Relaxed structures: Rb4MoS4

In Rb4MoS4, every Rb atom was replaced by Cs or Tl. Each began in the structure of Rb4MoS4, and the atoms and the lattice relaxed within its symmetry.

Rb4MoS4 (P-43m), spin-polarized, relaxed in PBEsol (VASP):
{"group": "P-43m", "cell": {"a": 6.605}, "sites": [["Mo", "1b", 0.5, 0.5, 0.5], ["Rb", "4e", 0.2099, 0.2099, 0.2099], ["S", "4e", 0.2991, 0.2991, 0.7009]]}

Rb4MoS4 (P-43m), spin-polarized, relaxed in LDA (GPAW):
{"group": "P-43m", "cell": {"a": 6.457}, "sites": [["Mo", "1b", 0.5, 0.5, 0.5], ["Rb", "4e", 0.2071, 0.2071, 0.2071], ["S", "4e", 0.2965, 0.2965, 0.7035]]}

Rb4MoS4 (P-43m), spin-polarized, relaxed in AM05 (SIESTA):
{"group": "P-43m", "cell": {"a": 6.724}, "sites": [["Mo", "1b", 0.5, 0.5, 0.5], ["Rb", "4e", 0.213, 0.213, 0.213], ["S", "4e", 0.3018, 0.3018, 0.6982]]}

Cs4MoS4 (P-43m), spin-polarized, relaxed in AM05 (SIESTA):
{"group": "P-43m", "cell": {"a": 6.997}, "sites": [["Cs", "4e", 0.2112, 0.2112, 0.2112], ["Mo", "1b", 0.5, 0.5, 0.5], ["S", "4e", 0.3095, 0.3095, 0.6905]]}

Tl4MoS4 (P-43m), spin-polarized, relaxed in LDA (GPAW):
{"group": "P-43m", "cell": {"a": 6.094}, "sites": [["Mo", "1b", 0.5, 0.5, 0.5], ["S", "4e", 0.2879, 0.2879, 0.7121], ["Tl", "4e", 0.2024, 0.2024, 0.2024]]}

Tl4MoS4 (P-43m), spin-polarized, relaxed in r2SCAN (VASP) (doubtful):
{"group": "P-43m", "cell": {"a": 6.397}, "sites": [["Mo", "1b", 0.5, 0.5, 0.5], ["S", "4e", 0.2938, 0.2938, 0.7062], ["Tl", "4e", 0.2072, 0.2072, 0.2072]]}

Tl4MoS4 (P-43m), spin-polarized, relaxed in AM05 (SIESTA):
{"group": "P-43m", "cell": {"a": 6.337}, "sites": [["Mo", "1b", 0.5, 0.5, 0.5], ["S", "4e", 0.2944, 0.2944, 0.7056], ["Tl", "4e", 0.2056, 0.2056, 0.2056]]}

Cs4MoS4 (P-43m), held on the lattice of Rb4MoS4, spin-polarized, relaxed in PBEsol (VASP):
{"group": "P-43m", "cell": {"a": 6.605}, "sites": [["Cs", "4e", 0.2024, 0.2024, 0.2024], ["Mo", "1b", 0.5, 0.5, 0.5], ["S", "4e", 0.3007, 0.3007, 0.6993]]}

Cs4MoS4 (P-43m), held on the lattice of Rb4MoS4, spin-polarized, relaxed in AM05 (SIESTA):
{"group": "P-43m", "cell": {"a": 6.725}, "sites": [["Cs", "4e", 0.2051, 0.2051, 0.2051], ["Mo", "1b", 0.5, 0.5, 0.5], ["S", "4e", 0.3031, 0.3031, 0.6969]]}
